Relaxed structures from a DFT study of these cases, among others:
- a parallel bilayer of PtSe2 on GaSe in AbbA BcA stacking; sites lettered from the bottom, anions in capitals, strained to a common lattice
- a parallel bilayer of PtSe2 on GaSe in AbbA CaB stacking; sites lettered from the bottom, anions in capitals, strained to a common lattice
- a parallel bilayer of PtSe2 on GaSe midway between AbbA BcA and AbbA CaB stacking; sites lettered from the bottom, anions in capitals, strained to a common lattice
- a parallel bilayer of PtSe2 on GaSe in AbbA AbC stacking; sites lettered from the bottom, anions in capitals, strained to a common lattice
- a parallel bilayer of PtSe2 on GaSe sliding from AbbA BcA to AbbA CaB stacking; sites lettered from the bottom, anions in capitals, strained to a common lattice
- a parallel bilayer of PtSe2 on GaSe with its upper layer shifted 1/6 of the cell's long diagonal from AbbA AbC stacking; sites lettered from the bottom, anions in capitals, strained to a common lattice
- a parallel bilayer of PtSe2 on GaSe with its upper layer shifted 5/12 of the cell's long diagonal from AbbA AbC stacking; sites lettered from the bottom, anions in capitals, strained to a common lattice
- a parallel bilayer of PtSe2 on GaSe with its upper layer shifted 7/12 of the cell's long diagonal from AbbA AbC stacking; sites lettered from the bottom, anions in capitals, strained to a common lattice

They can include metastable forms, forms that only their symmetry keeps from distorting, and reference structures, such as a clean host or a free molecule. Many lattices were held, and may come from another functional.

A free-standing sheet (1 Pt and 2 Se atoms), relaxed in r2SCAN+rVV10:
3
Lattice="3.1708 -1.8436 0 3.1708 1.8436 0 0 0 17" pbc="T T F"
Se 6.337 0 7.166
Pt 2.114 0 8.5
Se 4.233 0 9.834

A free-standing sheet (2 Ga and 2 Se atoms), relaxed in r2SCAN+rVV10:
4
Lattice="3.2208 -1.8595 0 3.2208 1.8595 0 0 0 19" pbc="T T F"
Se 0 0 7.107
Ga 2.147 0 8.285
Ga 2.147 0 10.715
Se 0 0 11.893

A free-standing sheet (1 Pt and 2 Se atoms), relaxed in r2SCAN+rVV10:
3
Lattice="3.2208 -1.8595 0 3.2208 1.8595 0 0 0 17" pbc="T T F"
Se 0 0 7.19
Pt 2.147 0 8.5
Se 4.294 0 9.81

A free-standing sheet (2 Ga, 1 Pt and 4 Se atoms), relaxed in r2SCAN+rVV10:
7
Lattice="3.2208 -1.8595 0 3.2208 1.8595 0 0 0 25" pbc="T T F"
Se 0 0 6.859
Ga 2.147 0 8.036
Ga 2.147 0 10.467
Se 0 0 11.646
Se 0 0 15.544
Pt 2.147 0 16.854
Se 4.294 0 18.164

A free-standing sheet (2 Ga, 1 Pt and 4 Se atoms), relaxed in r2SCAN+rVV10 with the layers' lateral shift held:
7
Lattice="3.2208 -1.8595 0 3.2208 1.8595 0 0 0 25" pbc="T T F"
Se 0.013 0 6.999
Ga 2.16 0 8.176
Ga 2.136 0 10.608
Se 6.426 0 11.787
Se 1.077 0 15.383
Pt 3.219 0 16.692
Se 5.367 0 18.003

A free-standing sheet (2 Ga, 1 Pt and 4 Se atoms), relaxed in r2SCAN+rVV10:
7
Lattice="3.2208 -1.8595 0 3.2208 1.8595 0 0 0 25" pbc="T T F"
Se 0 0 7.22
Ga 2.147 0 8.397
Ga 2.147 0 10.829
Se 0 0 12.006
Se 2.147 0 15.178
Pt 4.294 0 16.483
Se 0 0 17.796

A free-standing sheet (2 Ga, 1 Pt and 4 Se atoms), relaxed in r2SCAN+rVV10 with the layers' lateral shift held:
7
Lattice="3.2208 -1.8595 0 3.2208 1.8595 0 0 0 25" pbc="T T F"
Se 6.435 0 7.179
Ga 2.141 0 8.356
Ga 2.154 0 10.787
Se 0.007 0 11.965
Se 2.682 0 15.21
Pt 4.833 0 16.516
Se 0.537 0 17.828

A free-standing sheet (2 Ga, 1 Pt and 4 Se atoms), relaxed in r2SCAN+rVV10 with the layers' lateral shift held:
7
Lattice="3.2208 -1.8595 0 3.2208 1.8595 0 0 0 25" pbc="T T F"
Se 6.44 0 7.151
Ga 2.146 0 8.328
Ga 2.15 0 10.759
Se 0 0 11.937
Se 3.22 0 15.239
Pt 5.369 0 16.546
Se 1.073 0 17.857

A free-standing sheet (2 Ga, 1 Pt and 4 Se atoms), relaxed in r2SCAN+rVV10 with the layers' lateral shift held:
7
Lattice="3.2208 -1.8595 0 3.2208 1.8595 0 0 0 25" pbc="T T F"
Se 0.004 0 7.177
Ga 2.151 0 8.355
Ga 2.145 0 10.786
Se 6.435 0 11.964
Se 3.758 0 15.21
Pt 5.905 0 16.518
Se 1.609 0 17.829

A free-standing sheet (2 Ga, 1 Pt and 4 Se atoms), relaxed in r2SCAN+rVV10:
7
Lattice="3.2208 -1.8595 0 3.2208 1.8595 0 0 0 25" pbc="T T F"
Se 0 0 7.216
Ga 2.147 0 8.393
Ga 2.147 0 10.825
Se 0 0 12.003
Se 4.294 0 15.181
Pt 0 0 16.489
Se 2.147 0 17.801

A free-standing sheet (2 Ga, 1 Pt and 4 Se atoms), relaxed in r2SCAN+rVV10 with the layers' lateral shift held:
7
Lattice="3.2208 -1.8595 0 3.2208 1.8595 0 0 0 25" pbc="T T F"
Se 6.429 0 7
Ga 2.135 0 8.177
Ga 2.157 0 10.609
Se 0.015 0 11.788
Se 5.365 0 15.382
Pt 1.075 0 16.691
Se 3.222 0 18.001

A free-standing sheet (1 Pt and 2 Se atoms), relaxed in rev-vdW-DF2:
3
Lattice="3.1928 -1.8564 0 3.1928 1.8564 0 0 0 17" pbc="T T F"
Se 6.381 0 7.162
Pt 2.129 0 8.5
Se 4.262 0 9.838

A free-standing sheet (2 Ga and 2 Se atoms), relaxed in rev-vdW-DF2:
4
Lattice="3.2451 -1.8736 0 3.2451 1.8736 0 0 0 19" pbc="T T F"
Se 0 0 7.077
Ga 2.163 0 8.275
Ga 2.163 0 10.725
Se 0 0 11.923

A free-standing sheet (1 Pt and 2 Se atoms), relaxed in rev-vdW-DF2:
3
Lattice="3.2451 -1.8736 0 3.2451 1.8736 0 0 0 17" pbc="T T F"
Se 0 0 7.189
Pt 2.163 0 8.5
Se 4.327 0 9.811

A free-standing sheet (2 Ga, 1 Pt and 4 Se atoms), relaxed in rev-vdW-DF2:
7
Lattice="3.2451 -1.8736 0 3.2451 1.8736 0 0 0 25" pbc="T T F"
Se 0 0 6.871
Ga 2.163 0 8.07
Ga 2.163 0 10.52
Se 0 0 11.722
Se 0 0 15.511
Pt 2.163 0 16.824
Se 4.327 0 18.136

A free-standing sheet (2 Ga, 1 Pt and 4 Se atoms), relaxed in rev-vdW-DF2 with the layers' lateral shift held:
7
Lattice="3.2451 -1.8736 0 3.2451 1.8736 0 0 0 25" pbc="T T F"
Se 0.015 0 7.009
Ga 2.179 0 8.208
Ga 2.151 0 10.658
Se 6.472 0 11.86
Se 1.085 0 15.355
Pt 3.243 0 16.665
Se 5.407 0 17.979

A free-standing sheet (2 Ga, 1 Pt and 4 Se atoms), relaxed in rev-vdW-DF2:
7
Lattice="3.2451 -1.8736 0 3.2451 1.8736 0 0 0 25" pbc="T T F"
Se 0 0 7.24
Ga 2.163 0 8.438
Ga 2.163 0 10.888
Se 0 0 12.09
Se 2.163 0 15.138
Pt 4.327 0 16.444
Se 0 0 17.76

A free-standing sheet (2 Ga, 1 Pt and 4 Se atoms), relaxed in rev-vdW-DF2 with the layers' lateral shift held:
7
Lattice="3.2451 -1.8736 0 3.2451 1.8736 0 0 0 25" pbc="T T F"
Se 6.481 0 7.199
Ga 2.154 0 8.398
Ga 2.172 0 10.848
Se 0.01 0 12.05
Se 2.702 0 15.168
Pt 4.87 0 16.475
Se 0.541 0 17.79

A free-standing sheet (2 Ga, 1 Pt and 4 Se atoms), relaxed in rev-vdW-DF2 with the layers' lateral shift held:
7
Lattice="3.2451 -1.8736 0 3.2451 1.8736 0 0 0 25" pbc="T T F"
Se 6.488 0 7.165
Ga 2.161 0 8.364
Ga 2.167 0 10.815
Se 0.001 0 12.016
Se 3.245 0 15.204
Pt 5.41 0 16.513
Se 1.081 0 17.828

A free-standing sheet (2 Ga, 1 Pt and 4 Se atoms), relaxed in rev-vdW-DF2 with the layers' lateral shift held:
7
Lattice="3.2451 -1.8736 0 3.2451 1.8736 0 0 0 25" pbc="T T F"
Se 0.005 0 7.193
Ga 2.168 0 8.392
Ga 2.161 0 10.843
Se 6.483 0 12.044
Se 3.787 0 15.174
Pt 5.95 0 16.484
Se 1.621 0 17.798

A free-standing sheet (2 Ga, 1 Pt and 4 Se atoms), relaxed in rev-vdW-DF2:
7
Lattice="3.2451 -1.8736 0 3.2451 1.8736 0 0 0 25" pbc="T T F"
Se 0 0 7.233
Ga 2.163 0 8.431
Ga 2.163 0 10.882
Se 0 0 12.083
Se 4.327 0 15.144
Pt 0 0 16.455
Se 2.163 0 17.769

A free-standing sheet (2 Ga, 1 Pt and 4 Se atoms), relaxed in rev-vdW-DF2 with the layers' lateral shift held:
7
Lattice="3.2451 -1.8736 0 3.2451 1.8736 0 0 0 25" pbc="T T F"
Se 6.476 0 7.01
Ga 2.15 0 8.209
Ga 2.174 0 10.659
Se 0.017 0 11.861
Se 5.406 0 15.353
Pt 1.083 0 16.664
Se 3.247 0 17.977

A free-standing sheet (1 Pt and 2 Se atoms), relaxed in optB86b-vdW:
3
Lattice="3.1902 -1.8549 0 3.1902 1.8549 0 0 0 17" pbc="T T F"
Se 6.375 0 7.161
Pt 2.127 0 8.5
Se 4.259 0 9.839

A free-standing sheet (2 Ga and 2 Se atoms), relaxed in optB86b-vdW:
4
Lattice="3.2399 -1.8706 0 3.2399 1.8706 0 0 0 19" pbc="T T F"
Se 0 0 7.078
Ga 2.16 0 8.278
Ga 2.16 0 10.722
Se 0 0 11.922

A free-standing sheet (1 Pt and 2 Se atoms), relaxed in optB86b-vdW:
3
Lattice="3.2399 -1.8706 0 3.2399 1.8706 0 0 0 17" pbc="T T F"
Se 0 0 7.186
Pt 2.16 0 8.5
Se 4.32 0 9.814

A free-standing sheet (2 Ga, 1 Pt and 4 Se atoms), relaxed in optB86b-vdW:
7
Lattice="3.2399 -1.8706 0 3.2399 1.8706 0 0 0 25" pbc="T T F"
Se 0 0 6.874
Ga 2.16 0 8.074
Ga 2.16 0 10.519
Se 0 0 11.723
Se 0 0 15.503
Pt 2.16 0 16.817
Se 4.32 0 18.132

A free-standing sheet (2 Ga, 1 Pt and 4 Se atoms), relaxed in optB86b-vdW with the layers' lateral shift held:
7
Lattice="3.2399 -1.8706 0 3.2399 1.8706 0 0 0 25" pbc="T T F"
Se 0.016 0 7.009
Ga 2.176 0 8.209
Ga 2.146 0 10.655
Se 6.461 0 11.858
Se 1.083 0 15.35
Pt 3.238 0 16.663
Se 5.399 0 17.978

A free-standing sheet (2 Ga, 1 Pt and 4 Se atoms), relaxed in optB86b-vdW:
7
Lattice="3.2399 -1.8706 0 3.2399 1.8706 0 0 0 25" pbc="T T F"
Se 0 0 7.237
Ga 2.16 0 8.437
Ga 2.16 0 10.882
Se 0 0 12.085
Se 2.16 0 15.136
Pt 4.32 0 16.444
Se 0 0 17.763

A free-standing sheet (2 Ga, 1 Pt and 4 Se atoms), relaxed in optB86b-vdW with the layers' lateral shift held:
7
Lattice="3.2399 -1.8706 0 3.2399 1.8706 0 0 0 25" pbc="T T F"
Se 6.471 0 7.195
Ga 2.151 0 8.395
Ga 2.169 0 10.841
Se 0.01 0 12.043
Se 2.698 0 15.168
Pt 4.862 0 16.477
Se 0.54 0 17.795

A free-standing sheet (2 Ga, 1 Pt and 4 Se atoms), relaxed in optB86b-vdW with the layers' lateral shift held:
7
Lattice="3.2399 -1.8706 0 3.2399 1.8706 0 0 0 25" pbc="T T F"
Se 6.477 0 7.163
Ga 2.157 0 8.363
Ga 2.164 0 10.809
Se 0.001 0 12.012
Se 3.239 0 15.201
Pt 5.401 0 16.513
Se 1.079 0 17.83

A free-standing sheet (2 Ga, 1 Pt and 4 Se atoms), relaxed in optB86b-vdW with the layers' lateral shift held:
7
Lattice="3.2399 -1.8706 0 3.2399 1.8706 0 0 0 25" pbc="T T F"
Se 0.005 0 7.19
Ga 2.165 0 8.39
Ga 2.157 0 10.837
Se 6.473 0 12.039
Se 3.781 0 15.172
Pt 5.94 0 16.485
Se 1.619 0 17.801

A free-standing sheet (2 Ga, 1 Pt and 4 Se atoms), relaxed in optB86b-vdW:
7
Lattice="3.2399 -1.8706 0 3.2399 1.8706 0 0 0 25" pbc="T T F"
Se 0 0 7.231
Ga 2.16 0 8.43
Ga 2.16 0 10.877
Se 0 0 12.079
Se 4.32 0 15.142
Pt 0 0 16.455
Se 2.16 0 17.771

A free-standing sheet (2 Ga, 1 Pt and 4 Se atoms), relaxed in optB86b-vdW with the layers' lateral shift held:
7
Lattice="3.2399 -1.8706 0 3.2399 1.8706 0 0 0 25" pbc="T T F"
Se 6.464 0 7.009
Ga 2.145 0 8.209
Ga 2.172 0 10.655
Se 0.019 0 11.858
Se 5.397 0 15.349
Pt 1.081 0 16.663
Se 3.242 0 17.978

A free-standing sheet (1 Pt and 2 Se atoms), relaxed in LDA:
3
Lattice="3.1634 -1.8393 0 3.1634 1.8393 0 0 0 17" pbc="T T F"
Se 6.322 0 7.197
Pt 2.109 0 8.5
Se 4.223 0 9.803

A free-standing sheet (1 Pt and 2 Se atoms), relaxed in LDA:
3
Lattice="3.198 -1.8464 0 3.198 1.8464 0 0 0 17" pbc="T T F"
Se 0 0 7.213
Pt 2.132 0 8.5
Se 4.264 0 9.787

A free-standing sheet (2 Ga, 1 Pt and 4 Se atoms), relaxed in LDA:
7
Lattice="3.198 -1.8464 0 3.198 1.8464 0 0 0 25" pbc="T T F"
Se 0 0 6.961
Ga 2.132 0 8.135
Ga 2.132 0 10.538
Se 0 0 11.716
Se 0 0 15.465
Pt 2.132 0 16.753
Se 4.264 0 18.04

A free-standing sheet (2 Ga, 1 Pt and 4 Se atoms), relaxed in LDA with the layers' lateral shift held:
7
Lattice="3.198 -1.8464 0 3.198 1.8464 0 0 0 25" pbc="T T F"
Se 0.013 0 7.104
Ga 2.144 0 8.278
Ga 2.122 0 10.682
Se 6.382 0 11.86
Se 1.068 0 15.299
Pt 3.196 0 16.586
Se 5.33 0 17.875

A free-standing sheet (2 Ga, 1 Pt and 4 Se atoms), relaxed in LDA:
7
Lattice="3.198 -1.8464 0 3.198 1.8464 0 0 0 25" pbc="T T F"
Se 0 0 7.377
Ga 2.132 0 8.55
Ga 2.132 0 10.955
Se 0 0 12.133
Se 2.132 0 15.023
Pt 4.264 0 16.305
Se 0 0 17.598

A free-standing sheet (2 Ga, 1 Pt and 4 Se atoms), relaxed in LDA with the layers' lateral shift held:
7
Lattice="3.198 -1.8464 0 3.198 1.8464 0 0 0 25" pbc="T T F"
Se 6.386 0 7.325
Ga 2.121 0 8.498
Ga 2.142 0 10.903
Se 0.011 0 12.081
Se 2.663 0 15.069
Pt 4.799 0 16.353
Se 0.533 0 17.645

A free-standing sheet (2 Ga, 1 Pt and 4 Se atoms), relaxed in LDA with the layers' lateral shift held:
7
Lattice="3.198 -1.8464 0 3.198 1.8464 0 0 0 25" pbc="T T F"
Se 6.393 0 7.288
Ga 2.128 0 8.461
Ga 2.137 0 10.866
Se 0.002 0 12.044
Se 3.198 0 15.11
Pt 5.332 0 16.396
Se 1.065 0 17.686

A free-standing sheet (2 Ga, 1 Pt and 4 Se atoms), relaxed in LDA with the layers' lateral shift held:
7
Lattice="3.198 -1.8464 0 3.198 1.8464 0 0 0 25" pbc="T T F"
Se 0.005 0 7.316
Ga 2.137 0 8.49
Ga 2.129 0 10.895
Se 6.389 0 12.073
Se 3.732 0 15.079
Pt 5.863 0 16.366
Se 1.598 0 17.656

A free-standing sheet (2 Ga, 1 Pt and 4 Se atoms), relaxed in LDA:
7
Lattice="3.198 -1.8464 0 3.198 1.8464 0 0 0 25" pbc="T T F"
Se 0 0 7.36
Ga 2.132 0 8.533
Ga 2.132 0 10.938
Se 0 0 12.116
Se 4.264 0 15.043
Pt 0 0 16.331
Se 2.132 0 17.621

A free-standing sheet (2 Ga, 1 Pt and 4 Se atoms), relaxed in LDA with the layers' lateral shift held:
7
Lattice="3.198 -1.8464 0 3.198 1.8464 0 0 0 25" pbc="T T F"
Se 6.385 0 7.108
Ga 2.122 0 8.282
Ga 2.14 0 10.686
Se 0.013 0 11.864
Se 5.328 0 15.294
Pt 1.067 0 16.582
Se 3.199 0 17.87

A free-standing sheet (2 Ga, 1 Pt and 4 Se atoms), relaxed in r2SCAN+rVV10 with the layers' lateral shift held:
7
Lattice="3.2208 -1.8595 0 3.2208 1.8595 0 0 0 25" pbc="T T F"
Se 3.22 1.847 7.088
Ga 2.146 -0.013 8.265
Ga 2.149 0.01 10.697
Se 3.221 -1.844 11.875
Se 3.22 0.462 15.313
Pt 5.369 0.467 16.621
Se 1.073 0.466 17.932
